Relaxed structures: P21/m HfSe3(001) on F-43m ZnS(100)

3 cells of HfSe3(001) on 4 of ZnS(100), with [100] along [001]; the film is strained by −0.1% and −3.8% in the plane and +2.0% along its normal. The learned potential PET-MAD placed the film on the substrate, for up to three pairs of terminations. DFT then relaxed up to 6 Å on each side of the interface, with the rest of the substrate held and the rest of the film rigid, and the same atoms of each slab alone.

The interface (18 Hf, 28 S, 54 Se and 28 Zn atoms), relaxed in r2SCAN+rVV10:
128
Lattice="3.7975 3.7975 0 -7.595 7.595 0 0 0 60.48" pbc="T T F"
Zn 1.893 1.901 7.666
Zn -1.904 5.698 7.666
S -0.215 1.901 7.867
S -4.012 5.699 7.867
S 0.205 5.699 7.862
S -3.593 9.496 7.862
Zn -0.002 0.001 9.253
Zn -3.799 3.799 9.253
Zn -0.002 3.801 9.253
Zn -3.8 7.598 9.253
S -1.901 3.815 10.605
S 1.896 3.783 10.603
S -5.698 7.613 10.605
S -1.901 7.58 10.603
Zn -1.898 1.899 11.943
Zn -5.696 5.696 11.943
Zn 1.899 1.901 11.965
Zn -1.898 5.698 11.965
S 0 1.899 13.287
S -3.798 5.696 13.287
S 0 5.696 13.287
S -3.798 9.494 13.287
Zn 0 0 14.629
Zn -3.798 3.798 14.629
Zn 0 3.798 14.629
Zn -3.798 7.595 14.629
S -1.899 3.797 15.972
S 1.899 3.797 15.972
S -5.696 7.595 15.972
S -1.899 7.595 15.972
Zn -1.899 1.899 17.315
Zn 1.899 1.899 17.315
Zn -5.696 5.696 17.315
Zn -1.899 5.696 17.315
S 0 1.899 18.657
S -3.798 5.696 18.657
S 0 5.696 18.657
S -3.798 9.494 18.657
Zn -3.794 3.796 19.999
Zn 0.017 3.797 19.993
Zn 3.792 3.797 20.011
Zn -3.815 7.597 19.988
S -1.88 3.78 21.322
S -1.916 7.595 21.312
S 1.893 3.788 21.362
S -5.695 7.608 21.35
Zn -1.9 5.688 22.645
Zn -1.892 1.898 22.703
Zn 1.888 1.896 22.739
Zn -1.897 9.489 22.668
S -3.793 5.461 24.024
S -0.02 5.925 24.031
S -0.016 1.721 24.129
S -3.772 9.665 24.082
Zn -3.725 7.557 24.437
Zn -0.058 3.833 24.499
Se -2.788 6.963 27.281
Se -0.293 4.346 27.368
Se 1.377 6.038 27.417
Se -5.359 9.436 27.386
Se -3.679 11.1 27.403
Se -1.106 8.616 27.474
Hf 1.817 3.927 29.047
Hf -0.727 6.47 29.039
Hf -3.258 9.013 29.04
Se -0.09 2.037 30.011
Se -2.62 4.573 30.003
Se -5.15 7.107 30.009
Se 0.541 5.206 31.042
Se -1.988 7.734 31.042
Se -4.516 10.268 31.056
Hf -1.354 3.305 32.01
Hf -3.885 5.837 32.01
Hf -6.417 8.369 32.01
Se -0.885 1.173 33.679
Se 0.714 2.923 33.657
Se -3.417 3.705 33.679
Se -1.817 5.455 33.657
Se -5.949 6.237 33.679
Se -4.349 7.987 33.657
Se -1.124 3.449 37.001
Se 0.456 5.211 36.971
Se -3.656 5.981 37.001
Se -2.076 7.743 36.971
Se -6.188 8.512 37.001
Se -4.608 10.274 36.971
Hf 0.942 3.072 38.649
Hf -1.59 5.604 38.649
Hf -4.121 8.136 38.649
Se -0.957 1.172 39.613
Se -3.489 3.704 39.613
Se -6.02 6.235 39.613
Se -0.323 4.338 40.648
Se -2.855 6.87 40.648
Se -5.387 9.402 40.648
Hf -2.223 2.436 41.615
Hf -4.755 4.968 41.615
Hf -7.286 7.499 41.615
Se -0.155 2.054 43.262
Se 2.043 4.101 43.285
Se -2.687 4.585 43.262
Se -0.489 6.633 43.285
Se -5.218 7.117 43.262
Se -3.021 9.165 43.285
Se -1.994 2.58 46.605
Se -0.414 4.342 46.576
Se -4.525 5.111 46.605
Se -2.945 6.873 46.576
Se -7.057 7.643 46.605
Se -5.477 9.405 46.576
Hf 0.072 2.203 48.254
Hf -2.459 4.735 48.254
Hf -4.991 7.266 48.254
Se 1.973 4.104 49.218
Se -0.559 6.636 49.218
Se -3.09 9.167 49.218
Se -1.19 3.472 50.251
Se -3.722 6.004 50.251
Se -6.254 8.535 50.251
Hf 0.7 5.367 51.223
Hf -1.832 7.899 51.223
Hf -4.363 10.431 51.223
Se -1.005 1.159 52.859
Se 1.146 3.255 52.883
Se -3.536 3.691 52.859
Se -1.385 5.786 52.883
Se -6.068 6.223 52.859
Se -3.917 8.318 52.883

The strained slab of P21/m HfSe3(001) alone (18 Hf and 54 Se atoms), relaxed in r2SCAN+rVV10:
72
Lattice="3.7975 3.7975 0 -7.595 7.595 0 0 0 40.32" pbc="T T F"
Se -0.293 4.343 7.414
Se 1.38 6.017 7.426
Se -2.824 6.875 7.413
Se -1.151 8.549 7.426
Se -5.356 9.406 7.414
Se -3.683 11.08 7.426
Hf 1.806 3.911 9.074
Hf -0.725 6.443 9.074
Hf -3.257 8.975 9.074
Se -0.092 2.012 10.041
Se -2.624 4.544 10.041
Se -5.155 7.076 10.041
Se 0.541 5.177 11.076
Se -1.991 7.708 11.075
Se -4.522 10.24 11.076
Hf -1.357 3.277 12.041
Hf -3.889 5.808 12.041
Hf -6.421 8.34 12.041
Se -0.889 1.145 13.711
Se 0.711 2.895 13.687
Se -3.421 3.676 13.711
Se -1.821 5.426 13.687
Se -5.953 6.208 13.711
Se -4.353 7.958 13.687
Se -1.128 3.42 17.032
Se 0.452 5.182 17.002
Se -3.66 5.952 17.032
Se -2.08 7.714 17.002
Se -6.191 8.484 17.032
Se -4.612 10.246 17.002
Hf 0.938 3.044 18.68
Hf -1.594 5.576 18.68
Hf -4.125 8.107 18.68
Se -0.961 1.143 19.644
Se -3.493 3.675 19.644
Se -6.024 6.207 19.644
Se -0.327 4.309 20.679
Se -2.859 6.841 20.679
Se -5.39 9.373 20.679
Hf -2.227 2.407 21.646
Hf -4.758 4.939 21.646
Hf -7.29 7.471 21.646
Se -0.159 2.025 23.293
Se 2.039 4.073 23.316
Se -2.691 4.557 23.293
Se -0.493 6.604 23.316
Se -5.222 7.088 23.293
Se -3.025 9.136 23.316
Se -1.998 2.551 26.637
Se -0.418 4.313 26.607
Se -4.529 5.083 26.637
Se -2.949 6.845 26.607
Se -7.061 7.614 26.637
Se -5.481 9.376 26.607
Hf 0.069 2.175 28.285
Hf -2.463 4.706 28.285
Hf -4.995 7.238 28.285
Se 1.969 4.075 29.249
Se -0.563 6.607 29.249
Se -3.094 9.139 29.249
Se -1.194 3.443 30.282
Se -3.726 5.975 30.282
Se -6.258 8.507 30.282
Hf 0.696 5.339 31.254
Hf -1.836 7.87 31.254
Hf -4.367 10.402 31.254
Se -1.009 1.131 32.89
Se 1.143 3.226 32.914
Se -3.54 3.662 32.89
Se -1.389 5.758 32.914
Se -6.072 6.194 32.89
Se -3.921 8.289 32.914

The interface (18 Hf, 28 S, 54 Se and 28 Zn atoms), relaxed in r2SCAN+rVV10:
128
Lattice="3.7975 3.7975 0 -7.595 7.595 0 0 0 61.44" pbc="T T F"
S -0.005 1.899 6.88
S -3.802 5.696 6.88
Zn -0.004 0.452 8.489
Zn -0.002 3.349 8.488
Zn -3.801 4.25 8.489
Zn -3.8 7.146 8.488
S -1.902 3.8 9.751
S 1.893 3.801 9.753
S -5.699 7.598 9.751
S -1.905 7.598 9.753
Zn -1.876 5.699 11.105
Zn 1.87 5.699 11.107
Zn -5.673 9.497 11.105
Zn -1.927 9.497 11.107
S -0.003 1.899 12.433
S -3.8 5.696 12.433
S -0.003 5.697 12.462
S -3.8 9.494 12.462
Zn 0 0 13.788
Zn -3.798 3.798 13.788
Zn 0 3.798 13.788
Zn -3.798 7.595 13.788
S -1.899 3.797 15.131
S 1.899 3.797 15.131
S -5.696 7.595 15.131
S -1.899 7.595 15.131
Zn -1.899 1.899 16.474
Zn 1.899 1.899 16.474
Zn -5.696 5.696 16.474
Zn -1.899 5.696 16.474
S 0 1.899 17.816
S -3.798 5.696 17.816
S 0 5.696 17.816
S -3.798 9.494 17.816
Zn 0 0 19.159
Zn -3.798 3.798 19.159
Zn 0 3.798 19.159
Zn -3.798 7.595 19.159
S -1.895 3.786 20.505
S 1.899 3.795 20.492
S -5.7 7.605 20.504
S -1.899 7.594 20.481
Zn 1.889 1.925 21.849
Zn -1.891 5.714 21.822
Zn 1.907 5.667 21.847
Zn -1.909 9.475 21.821
S -3.799 5.694 23.148
S -0.002 1.895 23.225
S 0 5.692 23.186
S -3.799 9.492 23.186
Zn -3.378 3.804 24.435
Zn -4.222 7.579 24.436
Zn -0.489 3.805 24.466
Zn -7.112 7.578 24.468
S -1.951 3.906 26.062
S -5.648 7.496 26.064
Se -0.228 4.196 29.095
Se 1.44 5.877 29.13
Se -2.775 6.74 29.055
Se -1.095 8.411 29.084
Se -3.667 10.924 29.072
Se -5.339 9.249 29.151
Hf -0.679 6.302 30.739
Hf -3.207 8.834 30.739
Hf 1.855 3.771 30.77
Se -0.044 1.87 31.718
Se -2.577 4.404 31.707
Se -5.106 6.932 31.707
Se -1.943 7.567 32.742
Se 0.582 5.042 32.754
Se -4.465 10.095 32.754
Hf -1.309 3.136 33.713
Hf -3.841 5.667 33.713
Hf -6.372 8.199 33.713
Se -0.841 1.004 35.383
Se 0.759 2.753 35.36
Se -3.372 3.535 35.383
Se -1.773 5.285 35.36
Se -5.904 6.067 35.383
Se -4.304 7.817 35.36
Se -1.08 3.279 38.704
Se 0.5 5.041 38.674
Se -3.611 5.811 38.704
Se -2.031 7.573 38.674
Se -6.143 8.343 38.704
Se -4.563 10.105 38.674
Hf 0.987 2.903 40.352
Hf -1.545 5.434 40.352
Hf -4.077 7.966 40.352
Se -0.912 1.002 41.316
Se -3.444 3.534 41.316
Se -5.976 6.066 41.316
Se -0.279 4.168 42.351
Se -2.81 6.7 42.351
Se -5.342 9.232 42.351
Hf -2.178 2.266 43.318
Hf -4.71 4.798 43.318
Hf -7.242 7.33 43.318
Se -0.11 1.884 44.965
Se 2.087 3.932 44.988
Se -2.642 4.416 44.965
Se -0.444 6.463 44.988
Se -5.174 6.947 44.965
Se -2.976 8.995 44.988
Se -1.949 2.41 48.309
Se -0.369 4.172 48.279
Se -4.481 4.942 48.309
Se -2.901 6.704 48.279
Se -7.012 7.473 48.309
Se -5.432 9.235 48.279
Hf 0.117 2.033 49.957
Hf -2.414 4.565 49.957
Hf -4.946 7.097 49.957
Se 2.018 3.934 50.921
Se -0.514 6.466 50.921
Se -3.046 8.998 50.921
Se -1.146 3.302 51.954
Se -3.678 5.834 51.954
Se -6.209 8.366 51.954
Hf 0.745 5.197 52.926
Hf -1.787 7.729 52.926
Hf -4.319 10.261 52.926
Se -0.96 0.99 54.562
Se 1.191 3.085 54.586
Se -3.492 3.521 54.562
Se -1.341 5.617 54.586
Se -6.024 6.053 54.562
Se -3.872 8.148 54.586
